Relaxed point defects in RbTlGaAlS4 (C2/c)

Each is one defect in a periodic cell, named by the atoms that it adds and removes. Nearby atoms may have rearranged, and its site needn't be the most stable one. Unless it was free, the lattice is the bulk crystal's, which may come from another functional.

One S vacancy (Al8Ga8Rb8S31Tl8, charge +2), loosely relaxed in r2SCAN:
63
Lattice="0 -10.4187 0 -10.4241 0 0.0218 2.6277 0 -15.231" pbc="T T T"
S -3.238 -8.517 -14.033
S -0.62 -5.852 -13.986
S 1.768 -3.06 -14.048
S -5.882 -0.601 -14.044
Tl -0.982 -0.376 -13.815
Rb 1.908 -8.45 -13.681
Rb -3.161 -3.343 -13.662
Tl -5.628 -6.142 -13.593
Ga -6.884 -2.284 -13.012
Al -4.527 -9.803 -12.662
Ga -1.902 -7.211 -12.663
Al 0.686 -4.54 -12.678
S -5.929 -8.536 -11.454
S -0.556 -8.54 -11.377
S -3.237 -5.865 -11.411
S -8.448 -5.849 -11.411
S -5.8 -3.227 -11.384
S -0.692 -3.239 -11.43
S -3.237 -0.721 -11.418
Al -1.955 -9.805 -10.165
Ga -4.578 -7.214 -10.164
Al -7.168 -4.547 -10.15
Ga 0.398 -2.283 -9.812
Tl -0.825 -6.111 -9.277
Rb -8.395 -8.451 -9.154
Rb -3.336 -3.344 -9.167
Tl -5.498 -0.37 -9.012
S -3.246 -8.526 -8.794
S -5.865 -5.86 -8.838
S -8.276 -3.099 -8.766
S -0.591 -0.591 -8.78
S 0.626 -7.137 -6.495
S -4.582 -1.928 -6.462
S -7.148 -9.753 -6.385
S -1.928 -4.533 -6.418
Rb -4.558 -7.146 -6.009
Rb 0.664 -1.946 -5.974
Tl -1.919 -9.708 -5.706
Tl -7.15 -4.526 -5.719
Ga -8.491 -8.4 -5.083
Al -0.618 -5.855 -5.115
Ga -3.263 -3.208 -5.088
Al -5.835 -0.65 -5.082
S 0.658 -9.781 -3.809
S -4.557 -9.743 -3.797
S -7.136 -7.108 -3.787
S -1.967 -7.102 -3.81
S -4.556 -4.58 -3.799
S 0.656 -4.542 -3.808
S -7.189 -1.905 -3.796
S -1.917 -1.909 -3.795
Ga -0.619 -8.403 -2.516
Al -8.491 -5.861 -2.487
Ga -5.843 -3.207 -2.51
Al -3.278 -0.655 -2.515
Tl -7.206 -9.697 -1.89
Tl -1.975 -4.508 -1.876
Rb -4.546 -7.144 -1.59
Rb -9.772 -1.945 -1.616
S -1.962 -9.757 -1.219
S -7.175 -4.544 -1.188
S -9.731 -7.143 -1.104
S -4.52 -1.937 -1.129

One S vacancy (Al8Ga8Rb8S31Tl8, charge -2), relaxed in r2SCAN:
63
Lattice="0 -10.4187 0 -10.4241 0 0.0218 2.6277 0 -15.231" pbc="T T T"
S 2.006 -3.513 -14.287
S -3.275 -8.393 -14.07
S -5.719 -0.6 -14.136
S -0.636 -5.851 -13.983
Rb 1.962 -8.469 -13.661
Rb -3.282 -3.138 -13.578
Tl -5.991 -5.65 -13.378
Tl -0.197 -0.951 -13.365
Al -4.501 -9.753 -12.756
Al 0.746 -4.53 -12.761
Ga -7.632 -1.593 -12.773
Ga -1.945 -7.195 -12.677
S -5.89 -8.518 -11.455
S -0.589 -8.501 -11.377
S -8.442 -5.893 -11.406
S -3.243 -5.806 -11.412
S -6.103 -3.116 -11.393
S -0.383 -3.122 -11.422
S -3.229 -0.62 -11.425
Al -1.967 -9.753 -10.086
Ga -4.537 -7.209 -10.148
Al -7.234 -4.524 -10.054
Ga 1.159 -1.6 -10.049
Tl -0.525 -5.671 -9.461
Tl -6.274 -0.916 -9.483
Rb -3.21 -3.127 -9.257
Rb -8.448 -8.455 -9.169
S -3.206 -8.414 -8.756
S -5.843 -5.853 -8.843
S -0.749 -0.611 -8.709
S -8.504 -3.51 -8.527
S 0.596 -7.224 -6.453
S -4.625 -2.012 -6.457
S -7.154 -9.797 -6.374
S -1.949 -4.601 -6.404
Tl -1.814 -9.636 -6.039
Rb -4.61 -7.221 -6.026
Rb 0.584 -2.003 -6.018
Tl -7.073 -4.494 -5.941
Al -0.626 -5.895 -5.089
Ga -3.284 -3.263 -5.088
Al -5.838 -0.696 -5.073
Ga -8.474 -8.469 -5.047
S -9.763 -9.846 -3.783
S -4.545 -9.795 -3.809
S -7.128 -7.168 -3.769
S -1.984 -7.155 -3.821
S -9.762 -4.579 -3.788
S -4.552 -4.648 -3.798
S -7.194 -1.966 -3.806
S -1.924 -1.986 -3.786
Ga -0.635 -8.467 -2.554
Al -8.482 -5.901 -2.502
Ga -5.834 -3.264 -2.528
Al -3.266 -0.694 -2.529
Rb -4.498 -7.223 -1.569
Tl -2.067 -4.467 -1.64
Rb -9.701 -2.005 -1.571
Tl -7.267 -9.659 -1.533
S -1.955 -9.794 -1.225
S -7.16 -4.596 -1.201
S -4.495 -2.006 -1.155
S -9.714 -7.223 -1.142

One S vacancy (Al8Ga8Rb8S31Tl8, charge +1, atomic moments summing to 0.5 μB), relaxed in r2SCAN:
63
Lattice="0 -10.4187 0 -10.4241 0 0.0218 2.6277 0 -15.231" pbc="T T T"
S -3.267 -8.579 -14.056
S 1.884 -3.256 -14.072
S -0.644 -5.9 -14.033
S -6.059 -0.599 -13.858
Rb 1.95 -8.497 -13.668
Tl -0.971 -0.406 -13.704
Rb -3.232 -3.315 -13.647
Tl -5.919 -5.834 -13.416
Ga -1.966 -7.224 -12.709
Al 0.664 -4.591 -12.736
Al -4.583 -9.792 -12.648
Ga -7.262 -2.08 -12.604
S -0.658 -3.293 -11.456
S -5.911 -8.504 -11.388
S -0.573 -8.51 -11.443
S -3.238 -5.866 -11.411
S 1.97 -5.896 -11.431
S -5.823 -3.299 -11.376
S -3.242 -0.703 -11.414
Al -1.902 -9.792 -10.177
Ga 0.779 -2.079 -10.219
Ga -4.517 -7.223 -10.115
Al -7.147 -4.595 -10.101
Tl -0.551 -5.815 -9.437
Rb -8.439 -8.492 -9.164
Rb -3.256 -3.316 -9.185
Tl -5.504 -0.392 -9.122
S -0.435 -0.606 -8.962
S -3.215 -8.578 -8.768
S -5.848 -5.905 -8.793
S -8.364 -3.262 -8.76
S 0.613 -7.156 -6.495
S -4.583 -1.942 -6.464
S -7.141 -9.758 -6.392
S -1.926 -4.552 -6.414
Rb 0.623 -1.96 -6.06
Rb -4.555 -7.163 -6.012
Tl -1.856 -9.67 -5.735
Tl -7.105 -4.485 -5.746
Ga -8.488 -8.407 -5.098
Al -0.614 -5.863 -5.113
Ga -3.254 -3.217 -5.098
Al -5.833 -0.656 -5.09
S -9.762 -9.78 -3.784
S -4.556 -9.752 -3.798
S -7.147 -7.132 -3.773
S -1.971 -7.125 -3.821
S -4.552 -4.57 -3.795
S 0.657 -4.541 -3.811
S -7.192 -1.92 -3.814
S -1.923 -1.928 -3.776
Ga -0.623 -8.408 -2.505
Al -8.498 -5.863 -2.485
Ga -5.855 -3.216 -2.5
Al -3.277 -0.657 -2.506
Tl -7.222 -9.691 -1.865
Tl -1.965 -4.515 -1.844
Rb -4.561 -7.159 -1.581
Rb -9.736 -1.952 -1.534
S -1.971 -9.753 -1.209
S -7.186 -4.549 -1.187
S -9.742 -7.142 -1.104
S -4.54 -1.932 -1.133

One S vacancy (Al8Ga8Rb8S31Tl8, charge -1, atomic moments summing to 0.6 μB), loosely relaxed in r2SCAN:
63
Lattice="0 -10.4187 0 -10.4241 0 0.0218 2.6277 0 -15.231" pbc="T T T"
S 1.918 -3.342 -14.156
S -3.397 -8.37 -14.078
S -0.648 -5.842 -14.031
S -5.949 -0.543 -13.939
Rb 1.965 -8.47 -13.652
Rb -3.364 -3.106 -13.593
Tl -0.209 -1.022 -13.511
Tl -5.824 -5.884 -13.339
Al -4.565 -9.722 -12.677
Ga -1.99 -7.173 -12.742
Al 0.692 -4.554 -12.729
Ga -7.574 -1.735 -12.542
S -0.587 -8.458 -11.488
S -5.893 -8.471 -11.352
S -8.445 -5.881 -11.402
S -3.237 -5.762 -11.43
S -5.988 -3.161 -11.415
S -0.524 -3.198 -11.412
S -3.229 -0.596 -11.426
Ga 1.063 -1.778 -10.294
Al -1.904 -9.721 -10.168
Ga -4.488 -7.174 -10.115
Al -7.173 -4.542 -10.098
Tl -0.714 -5.93 -9.491
Tl -6.309 -1.023 -9.311
Rb -8.436 -8.447 -9.178
Rb -3.141 -3.104 -9.245
S -0.51 -0.548 -8.91
S -3.081 -8.369 -8.768
S -5.806 -5.824 -8.811
S -8.409 -3.342 -8.66
S 0.597 -7.225 -6.454
S -4.645 -2.038 -6.456
S -7.162 -9.804 -6.368
S -1.953 -4.599 -6.414
Rb 0.578 -2.012 -6.066
Tl -1.688 -9.536 -5.963
Rb -4.607 -7.247 -6.028
Tl -7.001 -4.388 -5.904
Al -0.626 -5.883 -5.092
Ga -3.274 -3.269 -5.08
Al -5.837 -0.698 -5.066
Ga -8.479 -8.468 -5.044
S -9.763 -9.869 -3.779
S -4.549 -9.802 -3.802
S -7.127 -7.173 -3.762
S -1.973 -7.175 -3.833
S -4.551 -4.657 -3.793
S -9.762 -4.577 -3.793
S -7.187 -1.957 -3.785
S -1.914 -1.963 -3.805
Ga -0.622 -8.466 -2.541
Al -8.479 -5.886 -2.507
Ga -5.832 -3.269 -2.514
Al -3.27 -0.701 -2.532
Tl -2.129 -4.375 -1.658
Tl -7.406 -9.55 -1.586
Rb -4.499 -7.251 -1.576
Rb -9.688 -2.022 -1.524
S -1.948 -9.807 -1.23
S -7.158 -4.597 -1.185
S -9.701 -7.219 -1.135
S -4.46 -2.04 -1.134

One Rb vacancy (Al8Ga8Rb7S32Tl8, charge -1), relaxed in r2SCAN:
63
Lattice="0 -10.4187 0 -10.4241 0 0.0218 2.6277 0 -15.231" pbc="T T T"
S -3.266 -8.479 -14.101
S 1.942 -3.269 -14.118
S -0.599 -5.894 -14.015
S -5.882 -0.621 -13.998
Rb 1.95 -8.459 -13.581
Rb -3.272 -3.248 -13.631
Tl -5.811 -5.907 -13.325
Tl -0.624 -0.693 -13.341
Al -4.535 -9.734 -12.714
Ga -1.949 -7.227 -12.696
Al 0.712 -4.556 -12.728
Ga -7.216 -1.975 -12.683
S -0.655 -3.294 -11.467
S -5.876 -8.467 -11.421
S -0.611 -8.528 -11.39
S -8.423 -5.868 -11.407
S -3.232 -5.834 -11.44
S -5.844 -3.268 -11.416
S -3.253 -0.648 -11.442
S 1.936 -0.6 -11.408
Al -1.975 -9.781 -10.107
Ga -4.52 -7.177 -10.118
Al -7.155 -4.544 -10.103
Ga 0.669 -2.002 -10.13
Tl -0.384 -6.107 -9.395
Tl -6.099 -0.424 -9.365
Rb -3.232 -3.26 -9.226
S -5.777 -5.778 -8.799
S -0.735 -0.747 -8.815
S -3.233 -8.489 -8.746
S -8.439 -3.285 -8.735
S 0.626 -7.159 -6.502
S -4.579 -1.944 -6.463
S -7.149 -9.769 -6.413
S -1.932 -4.552 -6.412
Rb 0.639 -1.951 -6.05
Rb -4.607 -7.196 -6.041
Tl -1.887 -9.684 -5.844
Tl -7.134 -4.516 -5.818
Ga -8.486 -8.43 -5.125
Al -0.616 -5.877 -5.129
Ga -3.266 -3.221 -5.103
Al -5.84 -0.656 -5.109
S -4.56 -9.772 -3.787
S 0.659 -9.804 -3.83
S -7.143 -7.14 -3.787
S -1.97 -7.133 -3.831
S -4.551 -4.603 -3.81
S 0.654 -4.561 -3.81
S -7.18 -1.925 -3.811
S -1.924 -1.931 -3.779
Ga -0.624 -8.435 -2.53
Al -8.492 -5.883 -2.491
Ga -5.831 -3.228 -2.518
Al -3.272 -0.667 -2.492
Tl -7.219 -9.686 -1.811
Tl -1.992 -4.49 -1.809
Rb -4.522 -7.17 -1.574
Rb -9.733 -1.955 -1.562
S -1.946 -9.77 -1.206
S -7.162 -4.57 -1.207
S -9.735 -7.176 -1.124
S -4.519 -1.967 -1.132

One Ga vacancy (Al8Ga7Rb8S32Tl8, charge -3), loosely relaxed in r2SCAN:
63
Lattice="0 -10.4187 0 -10.4241 0 0.0218 2.6277 0 -15.231" pbc="T T T"
S -3.249 -8.455 -14.056
S 1.93 -3.218 -14.083
S -0.625 -5.846 -14.012
S -5.832 -0.631 -13.979
Rb 1.948 -8.442 -13.659
Rb -3.273 -3.183 -13.654
Tl -5.8 -5.922 -13.46
Tl -0.572 -0.692 -13.442
Al -4.51 -9.737 -12.689
Ga -1.956 -7.17 -12.677
Al 0.692 -4.531 -12.717
Ga -7.16 -1.961 -12.666
S -3.297 -5.772 -11.491
S -5.822 -3.351 -11.474
S -0.662 -3.233 -11.481
S -5.866 -8.476 -11.421
S -0.583 -8.457 -11.393
S 1.962 -5.856 -11.426
S -3.19 -0.625 -11.43
S 1.971 -0.573 -11.435
Ga -4.52 -7.157 -10.165
Ga 0.694 -1.963 -10.175
Al -1.934 -9.728 -10.13
Al -7.167 -4.546 -10.132
Rb -3.209 -3.21 -9.243
Rb -8.367 -8.425 -9.123
Tl -0.818 -5.97 -8.991
Tl -6.008 -0.893 -8.866
S -3.155 -8.379 -8.78
S -5.837 -5.838 -8.821
S -8.41 -3.227 -8.776
S -0.624 -0.64 -8.834
S -7.051 -10.004 -6.591
S 0.561 -6.965 -6.631
S -4.482 -2.035 -6.466
S -1.928 -4.516 -6.378
Rb -4.721 -7.382 -5.967
Rb 0.718 -1.909 -5.967
Tl -1.222 -9.278 -5.915
Tl -7.487 -5.054 -5.73
Al -5.82 -0.75 -5.192
Al -0.608 -5.853 -5.116
Ga -3.266 -3.259 -5.023
S -1.963 -7.141 -3.852
S -7.146 -2.004 -3.853
S -4.576 -9.852 -3.831
S 0.631 -9.836 -3.759
S -4.53 -4.664 -3.762
S 0.641 -4.555 -3.764
S -7.116 -7.076 -3.689
S -1.906 -1.973 -3.731
Ga -0.6 -8.482 -2.54
Al -8.466 -5.903 -2.452
Ga -5.843 -3.266 -2.516
Al -3.284 -0.68 -2.511
Tl -7.422 -9.486 -2.213
Tl -2.09 -4.413 -1.833
Rb -4.534 -7.252 -1.606
Rb -9.693 -1.927 -1.58
S -2.072 -9.705 -1.186
S -9.806 -7.126 -1.082
S -7.258 -4.46 -1.133
S -4.463 -2.042 -1.13

One Ga vacancy (Al8Ga7Rb8S32Tl8, charge -2, atomic moments summing to 0.6 μB), loosely relaxed in r2SCAN:
63
Lattice="0 -10.4187 0 -10.4241 0 0.0218 2.6277 0 -15.231" pbc="T T T"
S -3.264 -8.438 -14.068
S 1.916 -3.193 -14.094
S -0.631 -5.833 -14.03
S -5.833 -0.632 -13.978
Rb -3.287 -3.2 -13.666
Rb 1.946 -8.468 -13.635
Tl -5.756 -5.978 -13.427
Tl -0.548 -0.732 -13.393
Al -4.502 -9.739 -12.687
Ga -1.95 -7.162 -12.691
Al 0.692 -4.522 -12.733
Ga -7.163 -1.969 -12.659
S -3.274 -5.772 -11.471
S -5.822 -3.35 -11.467
S -0.663 -3.231 -11.479
S -5.848 -8.474 -11.414
S -0.584 -8.449 -11.398
S 1.954 -5.854 -11.438
S -8.446 -0.586 -11.39
S -3.174 -0.623 -11.44
Ga 0.696 -1.978 -10.154
Al -1.928 -9.726 -10.126
Ga -4.497 -7.164 -10.144
Al -7.166 -4.555 -10.137
Tl -0.768 -5.91 -9.181
Rb -3.239 -3.173 -9.236
Rb -8.356 -8.435 -9.149
Tl -6.057 -0.904 -8.853
S -3.128 -8.38 -8.761
S -5.837 -5.845 -8.822
S -8.411 -3.256 -8.756
S -0.618 -0.64 -8.829
S 0.545 -6.925 -6.681
S -7.097 -9.983 -6.558
S -1.944 -4.484 -6.433
S -4.526 -2.001 -6.437
Tl -1.082 -9.233 -5.954
Rb -4.727 -7.417 -5.994
Rb 0.749 -1.902 -5.983
Tl -7.594 -5.24 -5.812
Al -0.646 -5.814 -5.167
Al -5.859 -0.722 -5.165
Ga -3.268 -3.256 -5.066
S -1.981 -7.14 -3.919
S -4.614 -9.824 -3.783
S -4.548 -4.677 -3.806
S 0.646 -4.54 -3.822
S -7.177 -1.953 -3.785
S -1.892 -1.945 -3.78
S -9.495 -9.474 -3.653
S -7.457 -7.396 -3.614
Ga -5.834 -3.283 -2.555
Ga -0.614 -8.348 -2.5
Al -3.263 -0.678 -2.541
Al -8.582 -5.897 -2.419
Tl -7.028 -9.899 -1.871
Tl -2.075 -4.427 -1.81
Rb -4.571 -7.2 -1.62
Rb -9.764 -1.881 -1.59
S -1.979 -9.741 -1.244
S -7.178 -4.577 -1.197
S -4.469 -2.029 -1.161
S -10.033 -6.895 -1.013

One Al vacancy (Al7Ga8Rb8S32Tl8, charge -3), relaxed in r2SCAN:
63
Lattice="0 -10.4187 0 -10.4241 0 0.0218 2.6277 0 -15.231" pbc="T T T"
Tl -5.591 -5.991 -14.174
S -3.274 -8.432 -14.042
S -0.625 -5.845 -13.985
S 1.901 -3.179 -14.044
S -5.859 -0.613 -13.977
Tl -0.378 -0.876 -13.696
Rb 1.907 -8.398 -13.597
Rb -3.274 -3.13 -13.613
Al -4.539 -9.727 -12.677
Ga -1.957 -7.156 -12.665
Al 0.676 -4.53 -12.685
Ga -7.158 -1.947 -12.65
S -5.892 -8.482 -11.402
S -0.616 -8.466 -11.368
S -3.248 -5.777 -11.407
S 1.929 -5.839 -11.386
S -5.826 -3.261 -11.377
S -0.674 -3.228 -11.442
S -8.457 -0.574 -11.369
S -3.257 -0.627 -11.392
Ga -4.558 -7.151 -10.159
Al -1.978 -9.736 -10.116
Al -7.186 -4.532 -10.117
Ga 0.67 -1.959 -10.124
Tl -0.854 -6.062 -9.288
Tl -6.027 -0.831 -9.295
Rb -8.391 -8.398 -9.171
Rb -3.216 -3.202 -9.202
S -3.194 -8.389 -8.763
S -5.866 -5.831 -8.817
S -0.668 -0.631 -8.807
S -8.4 -3.196 -8.747
S -7.19 -9.896 -6.458
S 0.586 -7.204 -6.53
S -2.059 -4.634 -6.479
S -4.507 -1.884 -6.476
Rb -4.6 -7.101 -6
Rb 0.717 -1.97 -6.006
Tl -2.111 -9.918 -5.761
Tl -7.429 -4.809 -5.318
Al -0.632 -5.857 -5.155
Ga -8.457 -8.445 -5.112
Ga -3.268 -3.245 -5.078
Al -5.832 -0.68 -5.08
S 0.636 -9.827 -3.851
S -7.111 -7.236 -3.869
S -1.963 -7.184 -3.864
S 0.554 -4.512 -3.929
S -4.515 -9.753 -3.848
S -1.907 -1.898 -3.84
S -4.498 -4.551 -3.726
S -7.093 -1.922 -3.734
Ga -0.626 -8.467 -2.521
Al -3.267 -0.669 -2.532
Ga -5.763 -3.215 -2.357
Tl -7.607 -9.171 -1.8
Tl -1.329 -5.002 -1.813
Rb -4.589 -7.07 -1.626
Rb -9.582 -2.078 -1.615
S -1.977 -9.799 -1.223
S -9.861 -7.259 -1.058
S -7.038 -4.476 -1.062
S -4.444 -1.853 -1.069

One Al vacancy (Al7Ga8Rb8S32Tl8, charge -2, atomic moments summing to 0.6 μB), relaxed in r2SCAN:
63
Lattice="0 -10.4187 0 -10.4241 0 0.0218 2.6277 0 -15.231" pbc="T T T"
S -3.279 -8.423 -14.094
Tl -5.57 -6.083 -14.06
S 1.871 -3.157 -14.089
S -0.655 -5.829 -14.027
S -5.844 -0.616 -14.014
Rb 1.927 -8.383 -13.681
Rb -3.275 -3.148 -13.654
Tl -0.439 -0.777 -13.559
Al -4.531 -9.725 -12.711
Ga -1.956 -7.162 -12.702
Al 0.665 -4.513 -12.733
Ga -7.168 -1.944 -12.702
S -5.891 -8.453 -11.474
S -3.237 -5.766 -11.451
S 1.929 -5.838 -11.462
S -5.82 -3.267 -11.456
S -0.677 -3.223 -11.47
S -0.601 -8.461 -11.412
S -8.447 -0.559 -11.409
S -3.241 -0.622 -11.441
Al -1.975 -9.723 -10.151
Ga -4.548 -7.151 -10.204
Al -7.177 -4.537 -10.195
Ga 0.672 -1.942 -10.165
Tl -0.858 -6.053 -9.369
Tl -6.089 -0.892 -9.318
Rb -8.379 -8.361 -9.192
Rb -3.225 -3.183 -9.234
S -5.861 -5.824 -8.885
S -3.191 -8.379 -8.798
S -8.377 -3.192 -8.824
S -0.655 -0.61 -8.84
S -7.198 -9.929 -6.499
S 0.71 -7.088 -6.469
S -2.072 -4.63 -6.501
S -4.557 -1.944 -6.489
Rb -4.614 -6.976 -6.062
Rb 0.807 -2.019 -6.069
Tl -2.096 -9.913 -5.832
Ga -8.48 -8.529 -5.159
Al -0.694 -5.873 -5.176
Ga -3.266 -3.233 -5.091
Al -5.819 -0.679 -5.108
S 0.618 -9.853 -3.89
S -4.471 -9.747 -3.913
S -6.942 -7.554 -3.852
S -1.966 -7.211 -3.886
S 0.278 -4.367 -3.875
S -1.905 -1.866 -3.879
Tl -7.662 -5.075 -3.789
S -7.087 -1.837 -3.681
S -4.43 -4.512 -3.643
Al -3.23 -0.623 -2.556
Ga -0.581 -8.451 -2.544
Ga -5.66 -3.068 -2.355
Tl -7.569 -9.435 -1.726
Tl -1.477 -5.066 -1.671
Rb -4.52 -7.168 -1.621
Rb -9.724 -1.995 -1.592
S -1.935 -9.764 -1.242
S -9.747 -7.206 -1.17
S -7.031 -4.431 -1.198
S -4.42 -1.74 -1.033

One Tl vacancy (Al8Ga8Rb8S32Tl7, charge -1), relaxed in r2SCAN:
63
Lattice="0 -10.4187 0 -10.4241 0 0.0218 2.6277 0 -15.231" pbc="T T T"
S -3.159 -8.581 -14.082
S 1.856 -3.179 -14.095
S -0.629 -5.852 -14.013
S -5.839 -0.649 -13.994
Rb 2.113 -8.29 -13.624
Rb -3.414 -3.407 -13.62
Tl -0.625 -0.665 -13.417
Al -4.486 -9.773 -12.705
Ga -1.945 -7.221 -12.701
Al 0.671 -4.512 -12.717
Ga -7.209 -1.969 -12.687
S -5.832 -8.546 -11.396
S -0.587 -8.511 -11.387
S -3.192 -5.851 -11.393
S 1.911 -5.828 -11.392
S -0.689 -3.254 -11.425
S -5.861 -3.227 -11.364
S -3.213 -0.682 -11.395
S 1.949 -0.58 -11.408
Al -1.951 -9.76 -10.097
Ga -4.511 -7.201 -10.148
Al -7.182 -4.538 -10.119
Ga 0.683 -1.978 -10.121
Tl -0.652 -5.889 -9.495
Tl -5.86 -0.678 -9.482
Rb -8.402 -8.419 -9.198
Rb -3.257 -3.271 -9.206
S -5.855 -5.861 -8.825
S -0.642 -0.649 -8.783
S -3.21 -8.483 -8.73
S -8.436 -3.26 -8.72
S 0.622 -7.176 -6.489
S -4.557 -1.931 -6.464
S -7.139 -9.763 -6.407
S -1.94 -4.545 -6.416
Rb -4.585 -7.173 -6.041
Rb 0.623 -1.968 -6.03
Tl -1.918 -9.709 -5.827
Tl -7.113 -4.482 -5.818
Ga -8.484 -8.441 -5.093
Al -0.628 -5.877 -5.133
Ga -3.26 -3.211 -5.087
Al -5.823 -0.653 -5.103
S -4.554 -9.765 -3.783
S 0.658 -9.824 -3.829
S -7.13 -7.136 -3.806
S -1.981 -7.138 -3.847
S -4.543 -4.596 -3.811
S 0.656 -4.558 -3.843
S -7.176 -1.92 -3.83
S -1.921 -1.929 -3.757
Ga -0.616 -8.426 -2.545
Al -8.484 -5.873 -2.521
Ga -5.84 -3.227 -2.522
Al -3.28 -0.665 -2.472
Tl -7.249 -9.657 -1.767
Tl -1.993 -4.491 -1.787
Rb -4.535 -7.161 -1.561
Rb -9.716 -1.988 -1.546
S -1.944 -9.751 -1.211
S -9.722 -7.165 -1.166
S -7.172 -4.564 -1.236
S -4.538 -1.968 -1.122

One interstitial S atom (Al8Ga8Rb8S33Tl8, charge -2), relaxed in r2SCAN:
65
Lattice="0 -10.4187 0 -10.4241 0 0.0218 2.6277 0 -15.231" pbc="T T T"
S -3.02 -0.283 -14.797
S -3.691 -7.682 -14.036
S -0.666 -5.758 -13.985
S 1.916 -3.216 -14.021
S -6.194 -0.478 -13.952
Rb 1.891 -8.457 -13.581
Rb -3.35 -3.277 -13.631
Tl -0.576 -0.69 -13.547
Tl -5.888 -5.871 -13.307
Al -4.31 -9.767 -13.151
Al 0.651 -4.482 -12.686
Ga -2.091 -6.963 -12.637
Ga -7.291 -1.886 -12.58
S -5.808 -8.477 -11.497
S -0.756 -8.409 -11.462
S 1.898 -5.831 -11.385
S -0.719 -3.247 -11.397
S -3.312 -0.577 -11.441
S -5.927 -3.198 -11.283
S -3.249 -5.653 -11.168
S -8.485 -0.567 -11.17
Al -2.037 -9.706 -10.15
Ga -4.591 -7.169 -10.128
Ga 0.6 -1.959 -10.057
Al -7.249 -4.522 -10.045
Tl -5.655 -0.36 -9.565
Tl -0.589 -5.757 -9.388
Rb -8.443 -8.408 -9.203
Rb -3.271 -3.106 -9.174
S -5.961 -5.882 -8.757
S -0.764 -0.607 -8.777
S -3.294 -8.474 -8.735
S -8.627 -3.376 -8.671
S 0.665 -7.232 -6.493
S -1.89 -4.628 -6.455
S -7.104 -9.843 -6.35
S -4.579 -2.026 -6.434
Rb -4.578 -7.313 -6.018
Rb 0.741 -1.969 -6.021
Tl -1.864 -9.748 -5.822
Tl -7.063 -4.547 -5.813
Ga -8.448 -8.487 -5.067
Al -0.582 -5.938 -5.138
Ga -3.217 -3.309 -5.118
Al -5.792 -0.741 -5.039
S 0.63 -9.874 -3.897
S -1.938 -7.207 -3.858
S -4.495 -4.768 -3.919
S -1.806 -1.989 -3.917
S -7.095 -7.155 -3.826
S -9.713 -4.619 -3.836
S -4.502 -9.908 -3.702
S -7.082 -2.022 -3.72
Ga -0.569 -8.492 -2.553
Al -8.45 -5.937 -2.512
Ga -5.696 -3.399 -2.539
Al -3.148 -0.84 -2.51
Tl -1.933 -4.609 -1.797
Tl -7.204 -9.784 -1.674
Rb -4.448 -7.38 -1.48
Rb -9.683 -2.036 -1.525
S -4.046 -2.488 -1.264
S -1.863 -9.872 -1.249
S -7.111 -4.64 -1.232
S -9.733 -7.191 -1.142

One interstitial S atom (Al8Ga8Rb8S33Tl8, charge -1, atomic moments summing to 0.6 μB), relaxed in r2SCAN:
65
Lattice="0 -10.4187 0 -10.4241 0 0.0218 2.6277 0 -15.231" pbc="T T T"
S -2.781 -10.128 -14.772
S -3.67 -7.723 -14.021
S -0.632 -5.768 -13.999
S 1.992 -3.272 -14.037
S -5.953 -0.655 -13.978
Rb -3.342 -3.15 -13.653
Rb 1.977 -8.509 -13.623
Tl -0.45 -0.778 -13.436
Tl -5.928 -5.776 -13.317
Al -4.339 -9.746 -13.004
Al 0.703 -4.516 -12.693
Ga -2.014 -6.982 -12.639
Ga -7.198 -1.96 -12.599
S -5.783 -8.535 -11.499
S -0.694 -8.457 -11.51
S 1.948 -5.883 -11.407
S -0.668 -3.287 -11.396
S -3.251 -0.617 -11.442
S -5.86 -3.26 -11.277
S -3.23 -5.683 -11.225
S -8.413 -0.61 -11.238
Al -1.974 -9.726 -10.162
Ga -4.54 -7.201 -10.146
Al -7.214 -4.568 -10.051
Ga 0.67 -1.992 -10.076
Tl -5.629 -0.412 -9.509
Tl -0.549 -5.762 -9.366
Rb -8.448 -8.464 -9.197
Rb -3.223 -3.144 -9.16
S -3.247 -8.503 -8.759
S -5.933 -5.945 -8.787
S -0.68 -0.617 -8.812
S -8.57 -3.398 -8.677
S 0.616 -7.228 -6.486
S -7.145 -9.845 -6.386
S -1.94 -4.625 -6.429
S -4.628 -2.046 -6.449
Rb -4.599 -7.287 -6.02
Rb 0.641 -2.013 -6.023
Tl -1.846 -9.681 -5.826
Tl -7.09 -4.538 -5.803
Ga -8.476 -8.491 -5.086
Al -0.623 -5.931 -5.116
Ga -3.277 -3.301 -5.104
Al -5.843 -0.742 -5.07
S 0.591 -9.869 -3.906
S -7.136 -7.184 -3.794
S -1.974 -7.196 -3.831
S -4.537 -4.736 -3.848
S -9.757 -4.626 -3.805
S -7.17 -2.026 -3.781
S -1.901 -2 -3.842
S -4.569 -9.873 -3.743
Ga -0.614 -8.5 -2.542
Al -8.487 -5.941 -2.492
Ga -5.805 -3.363 -2.54
Al -3.244 -0.778 -2.505
Tl -7.297 -9.774 -1.765
Tl -2.081 -4.491 -1.792
Rb -9.746 -2.028 -1.568
Rb -4.466 -7.346 -1.507
S -1.911 -9.871 -1.233
S -7.162 -4.63 -1.205
S -4.315 -2.277 -1.189
S -9.736 -7.237 -1.132
